Relaxed structures: P213 PdGa(100) on Im-3m W(100)

2 cells of PdGa(100) on 5 of W(100), with [01-1] along [02-1]; the film is strained by +2.1% and +2.1% in the plane and −1.9% along its normal. The learned potential PET-MAD placed the film on the substrate, for up to three pairs of terminations. DFT then relaxed up to 6 Å on each side of the interface, with the rest of the substrate held and the rest of the film rigid, and the same atoms of each slab alone.

The interface (20 Ga, 20 Pd and 40 W atoms), relaxed in r2SCAN+rVV10:
80
Lattice="3.1589 6.3177 0 -6.3177 3.1589 0 0 0 36" pbc="T T F"
W -1.573 1.579 6.55
W -4.732 4.738 6.55
W -1.573 4.738 6.55
W 1.586 4.738 6.55
W -1.573 7.897 6.55
W -6.315 3.159 7.945
W -3.156 3.159 7.945
W 0.002 3.159 7.945
W -3.156 6.318 7.945
W 0.002 6.318 7.945
W -1.579 1.58 9.595
W -4.738 4.738 9.595
W -1.579 4.738 9.595
W 1.58 4.738 9.595
W -1.579 7.897 9.595
W 0 0 11.139
W -3.159 3.159 11.139
W 0 3.159 11.139
W -3.159 6.318 11.139
W 0 6.318 11.139
W -1.574 1.577 12.736
W -4.737 4.737 12.738
W -1.578 4.743 12.724
W 1.58 4.74 12.738
W -1.578 7.9 12.738
W 0.009 3.134 14.305
W -3.164 3.165 14.31
W -3.166 6.334 14.323
W 0.001 6.308 14.282
W -3.153 9.471 14.305
W -1.573 4.742 15.821
W -1.579 1.575 15.908
W 1.594 4.726 15.929
W -1.566 7.904 15.916
W -4.754 4.73 15.953
W -0.095 6.214 17.339
W -2.979 3.286 17.434
W -3.159 9.415 17.399
W -0.125 3.147 17.456
W -3.062 6.284 17.511
Ga -1.799 1.405 18.941
Ga -4.595 4.649 18.99
Ga 1.345 4.791 18.962
Pd -1.224 7.968 18.997
Pd -1.369 5.122 19.584
Pd 0.019 0.038 20.179
Pd -0.21 2.806 20.17
Ga -3.103 6.781 20.199
Pd -3.258 3.14 21.129
Ga -0.341 6.834 21.3
Pd 1.256 4.714 21.545
Ga -5.034 4.852 21.79
Ga -1.123 3.857 22.323
Pd -1.253 1.166 22.45
Pd -2.749 5.817 22.454
Ga -2.746 8.517 22.469
Pd -0.729 7.699 23.745
Pd 0.831 2.987 23.865
Ga -3.628 3.934 23.901
Ga 1.001 5.638 23.943
Ga -1.417 2.121 24.764
Pd -6.018 3.288 24.83
Pd -1.279 4.867 24.83
Ga -2.996 6.859 24.764
Pd -3.333 3.079 26.214
Pd 1.405 4.658 26.214
Ga -5.067 5.179 26.285
Ga -0.329 6.759 26.285
Pd -1.194 1.181 27.132
Ga -1.017 3.881 27.122
Pd -2.773 5.919 27.132
Ga -2.597 8.619 27.122
Pd 0.89 2.955 28.614
Pd -0.69 7.693 28.614
Ga -3.766 4.006 28.817
Ga 0.972 5.586 28.817
Pd -6.142 3.301 29.398
Pd -1.404 4.881 29.398
Ga -1.479 2.297 29.453
Ga -3.058 7.035 29.453

The strained slab of P213 PdGa(100) alone (20 Ga and 20 Pd atoms), relaxed in r2SCAN+rVV10:
40
Lattice="3.1589 6.3177 0 -6.3177 3.1589 0 0 0 24" pbc="T T F"
Pd 0.969 3.025 6.93
Ga -3.784 4.152 6.932
Ga 0.954 5.731 6.932
Pd -0.61 7.763 6.93
Ga -1.332 2.179 7.558
Ga -2.911 6.918 7.558
Pd -6.069 3.255 7.703
Pd -1.331 4.834 7.703
Pd -3.294 3.064 9.176
Pd 1.444 4.644 9.176
Ga -5.112 5.134 9.224
Ga -0.373 6.713 9.224
Ga -1.026 3.857 10.027
Ga -2.606 8.596 10.027
Pd -1.186 1.115 10.096
Pd -2.765 5.854 10.096
Pd 0.838 2.943 11.523
Pd -0.742 7.682 11.523
Ga -3.709 4.001 11.58
Ga 1.029 5.581 11.58
Ga -1.425 2.098 12.427
Ga -3.005 6.836 12.427
Pd -6.026 3.265 12.493
Pd -1.288 4.844 12.493
Pd -3.342 3.056 13.877
Pd 1.396 4.636 13.877
Ga -5.076 5.157 13.948
Ga -0.337 6.736 13.948
Pd -1.202 1.158 14.795
Ga -1.026 3.858 14.785
Pd -2.782 5.897 14.795
Ga -2.605 8.596 14.785
Pd 0.881 2.932 16.278
Pd -0.698 7.671 16.278
Ga -3.775 3.984 16.48
Ga 0.964 5.563 16.48
Ga -1.488 2.274 17.116
Pd -6.151 3.279 17.061
Pd -1.413 4.858 17.061
Ga -3.067 7.013 17.116
